Relaxed surfaces of Ca3Se2AsCu (P63/mmc)

Miller indices refer to the conventional cell with roughly a = 4.2 Å, c = 21.5 Å. A slab's termination, or an adsorbate's site, needn't be the most stable one. Unless it was free, the lattice is the bulk crystal's, which may come from another functional.

A (1 1 -2 12) slab (16 As, 48 Ca, 16 Cu and 32 Se atoms), relaxed in r2SCAN+rVV10:
112
Lattice="7.2044 0 0 0 32.9839 0 0 0 24.8029" pbc="T T F"
Se 4.559 14.485 7.509
Se 2.646 30.977 7.509
Ca 1.5 0.629 7.642
As 0.104 3.607 7.586
Se 2.272 9.142 7.63
Ca 5.704 17.12 7.642
As 7.1 20.099 7.586
Se 4.932 25.633 7.63
Ca 3.324 11.852 7.775
Ca 3.88 28.344 7.775
Cu 2.336 3.329 7.946
Ca 1.11 6.439 7.896
Cu 4.869 19.821 7.946
Ca 6.095 22.93 7.896
Cu 6.232 1.915 8.901
Se 1.034 12.905 8.944
Ca 2.311 15.536 8.948
Cu 0.973 18.407 8.901
Se 6.171 29.397 8.944
Ca 4.894 32.028 8.948
As 3.847 1.939 9.004
As 3.357 18.431 9.004
Se 5.989 7.487 9.06
Ca 0.016 10.144 9.074
Se 1.215 23.979 9.06
Ca 7.188 26.636 9.074
Ca 4.995 4.744 9.182
Ca 2.209 21.236 9.182
Ca 5.838 14.015 10.122
Ca 1.367 30.507 10.122
Ca 3.561 8.614 10.206
Se 4.722 11.308 10.224
Ca 3.644 25.106 10.206
Se 2.483 27.8 10.224
As 0.151 0.346 10.329
As 7.053 16.838 10.329
Cu 2.562 0.419 10.408
Se 2.465 5.915 10.392
Cu 4.642 16.911 10.408
Se 4.74 22.407 10.392
Ca 1.233 3.26 10.56
Ca 5.972 19.752 10.56
Ca 2.273 12.449 11.576
Ca 4.932 28.941 11.576
Ca 7.19 7.046 11.717
Se 1.144 9.747 11.67
Cu 1.049 15.289 11.727
Ca 0.014 23.538 11.717
Se 6.061 26.239 11.67
Cu 6.156 31.781 11.727
As 3.446 15.311 11.752
As 3.759 31.803 11.752
Ca 4.933 1.673 11.872
Se 6.056 4.357 11.869
Ca 2.272 18.164 11.872
Se 1.148 20.849 11.869
Se 4.75 8.17 12.934
Ca 5.874 10.854 12.931
Se 2.454 24.662 12.934
Ca 1.33 27.346 12.931
Se 2.458 2.78 13.133
Ca 3.616 5.481 13.086
Cu 4.651 13.73 13.076
As 7.048 13.708 13.051
Se 4.746 19.272 13.133
Ca 3.588 21.973 13.086
As 0.156 30.2 13.051
Cu 2.554 30.222 13.076
Ca 1.329 0.078 13.226
Ca 5.875 16.57 13.226
Ca 2.37 9.267 14.243
Ca 4.835 25.759 14.243
Se 1.137 6.612 14.411
Cu 1.04 12.108 14.395
Se 6.067 23.104 14.411
Cu 6.164 28.6 14.395
As 3.451 12.181 14.474
As 3.753 28.673 14.474
Se 6.085 1.219 14.579
Ca 0.041 3.913 14.596
Se 1.12 17.711 14.579
Ca 7.163 20.405 14.596
Ca 2.236 15.004 14.681
Ca 4.969 31.496 14.681
Ca 5.811 7.783 15.621
Ca 1.393 24.275 15.621
Ca 3.586 2.383 15.729
Se 4.817 5.039 15.742
Ca 3.618 18.875 15.729
Se 2.387 21.531 15.742
As 6.959 10.588 15.799
As 0.245 27.08 15.799
Cu 4.575 10.612 15.902
Ca 5.913 13.482 15.854
Se 4.636 16.113 15.859
Cu 2.63 27.104 15.902
Ca 1.292 29.974 15.854
Se 2.568 32.605 15.859
Ca 2.492 6.088 16.907
Cu 1.266 9.198 16.857
Ca 4.712 22.58 16.907
Cu 5.938 25.69 16.857
Ca 0.278 0.675 17.028
Ca 6.927 17.167 17.028
Se 1.33 3.385 17.173
As 3.498 8.92 17.217
Ca 2.102 11.898 17.161
Se 5.874 19.877 17.173
As 3.707 25.412 17.217
Ca 5.103 28.39 17.161
Se 0.957 14.533 17.294
Se 6.248 31.025 17.294

A (10-12) slab (6 As, 18 Ca, 6 Cu and 12 Se atoms), relaxed in r2SCAN+rVV10 with the first 20 atoms held:
42
Lattice="4.1595 0 0 0 22.7375 0 0 0 28.5758" pbc="T T F"
Ca 0 3.94 12.065
As 2.08 1.69 12.58
As 0 13.058 12.58
Se 2.08 16.93 12.607
Se 0 20.555 12.552
Ca 2.08 10.808 13.094
Cu 0 1.309 13.718
Se 0 8.806 13.691
Ca 2.08 21.796 14.233
Ca 2.08 6.803 14.288
Ca 2.08 14.548 14.343
Ca 0 18.172 14.288
Se 0 4.8 14.885
Cu 0 12.297 14.857
Ca 2.08 2.799 15.482
As 0 0.548 15.996
As 2.08 11.917 15.996
Se 0 15.789 16.024
Se 2.08 19.414 15.969
Ca 0 9.666 16.51
Ca 2.08 16.764 7.947
Cu 0 14.491 8.245
As 2.08 14.105 9.118
Se 0 18.183 9.191
Ca 0 11.802 9.812
Se 2.08 9.882 10.203
Ca 0 7.9 10.976
Ca 0 15.702 11.014
Ca 2.08 19.37 11.017
Se 2.08 5.921 11.401
Cu 2.08 13.44 11.454
Cu 2.08 0.167 17.122
Se 2.08 7.685 17.175
Ca 0 5.706 17.6
Ca 2.08 16.974 17.558
Ca 0 20.642 17.561
Se 2.08 3.724 18.373
Ca 0 1.805 18.764
Se 0 18.161 19.385
As 2.08 22.239 19.458
Cu 0 21.852 20.331
Ca 2.08 19.58 20.628

A (10-10) slab (6 As, 18 Ca, 6 Cu and 12 Se atoms), relaxed in r2SCAN+rVV10 with the first 23 atoms held:
42
Lattice="4.1595 0 0 0 21.5659 0 0 0 29.4289" pbc="T T F"
Ca 2.08 3.42 12.313
Ca 2.08 7.363 12.313
Se 2.08 12.493 12.313
Cu 2.08 16.174 12.313
Se 2.08 19.855 12.313
Ca 0 0 13.514
As 0 5.391 13.514
Ca 0 10.783 13.514
As 0 16.174 13.514
Se 2.08 1.71 14.714
Cu 2.08 5.391 14.714
Se 2.08 9.073 14.714
Ca 2.08 14.203 14.714
Ca 2.08 18.146 14.714
Ca 0 3.42 15.915
Ca 0 7.363 15.915
Se 0 12.493 15.915
Cu 0 16.174 15.915
Se 0 19.855 15.915
Ca 2.08 0 17.116
As 2.08 5.391 17.116
Ca 2.08 10.783 17.116
As 2.08 16.174 17.116
Ca 2.08 14.247 7.743
Ca 2.08 18.102 7.743
Cu 0 16.174 8.631
Se 0 12.455 8.652
Se 0 19.894 8.652
Ca 2.08 10.794 9.997
As 2.08 16.174 9.953
Ca 2.08 21.555 9.997
Se 0 1.77 11.03
Se 0 9.013 11.03
Ca 0 14.174 11.131
Ca 0 18.174 11.131
Cu 0 5.391 18.32
Se 0 1.665 18.355
Se 0 9.118 18.355
Ca 2.08 3.371 19.411
Ca 2.08 7.412 19.411
As 0 5.391 20.695
Cu 2.08 5.391 21.564

A (20-23) slab (12 As, 36 Ca, 12 Cu and 24 Se atoms), relaxed in r2SCAN+rVV10 with the first 51 atoms held:
84
Lattice="4.1595 0 0 2.0797 44.465 0 0 0 30.0767" pbc="T T F"
Ca 2.08 34.404 11.793
As 2.08 25.274 11.981
Se 2.08 6.758 12.293
Se 4.159 21.411 12.251
Ca 4.159 41.839 12.418
Se 4.159 32.454 12.542
Se 2.08 17.801 12.584
Ca 2.08 38.23 12.751
As 4.159 13.939 12.854
Ca 4.159 4.808 13.043
Cu 4.159 24.982 13.146
Ca 2.08 30.503 13.291
Cu 4.159 36.025 13.437
Ca 2.08 11.734 13.54
As 2.08 2.603 13.728
Ca 2.08 22.777 13.831
Se 4.159 28.552 14.04
Se 2.08 43.206 13.998
Ca 4.159 19.168 14.165
Se 4.159 9.784 14.289
Se 4.159 39.596 14.331
Ca 2.08 15.559 14.498
As 2.08 35.733 14.602
Ca 2.08 26.603 14.79
Cu 4.159 2.312 14.893
Ca 2.08 7.833 15.038
Cu 4.159 13.355 15.184
Ca 4.159 33.529 15.287
As 4.159 24.398 15.475
Ca 2.08 0.107 15.578
Se 2.08 20.536 15.745
Se 4.159 5.882 15.787
Ca 2.08 40.963 15.912
Se 2.08 31.579 16.036
Se 4.159 16.926 16.079
Ca 4.159 37.354 16.246
As 2.08 13.063 16.349
Ca 2.08 3.932 16.537
Cu 2.08 24.106 16.64
Ca 4.159 29.628 16.785
Cu 2.08 35.15 16.931
Ca 4.159 10.859 17.034
As 4.159 1.728 17.222
Ca 4.159 21.902 17.325
Se 2.08 27.677 17.534
Se 4.159 42.33 17.492
Ca 2.08 18.293 17.659
Se 2.08 8.909 17.784
Se 2.08 38.72 17.826
As 4.159 34.858 18.096
Ca 4.159 25.727 18.284
Ca 2.08 17.281 7.956
Cu 4.159 15.022 8.43
Se 4.159 18.78 9.078
As 2.08 14.718 9.321
Ca 4.159 39.063 9.553
Cu 2.08 36.9 10.075
Ca 4.159 12.469 10.197
Se 2.08 10.585 10.725
Se 2.08 40.566 10.725
Ca 2.08 20.112 10.821
As 4.159 36.557 11.029
Ca 4.159 16.464 11.104
Ca 4.159 8.68 11.664
Cu 2.08 14.232 11.701
Cu 2.08 1.435 18.375
Ca 4.159 6.987 18.413
Ca 2.08 32.691 18.713
As 2.08 23.531 18.942
Ca 2.08 43.671 18.978
Se 4.159 19.631 19.329
Ca 4.159 40.018 19.259
Se 2.08 5.079 19.351
Se 4.159 30.729 19.599
Ca 4.159 3.196 19.883
Cu 4.159 23.22 20.221
Ca 2.08 28.796 20.179
Ca 2.08 21.128 20.635
As 2.08 0.948 20.754
Se 2.08 41.347 20.998
Se 4.159 26.819 21.096
Cu 4.159 0.637 21.649
Ca 2.08 24.899 21.553
Ca 4.159 42.851 22.122
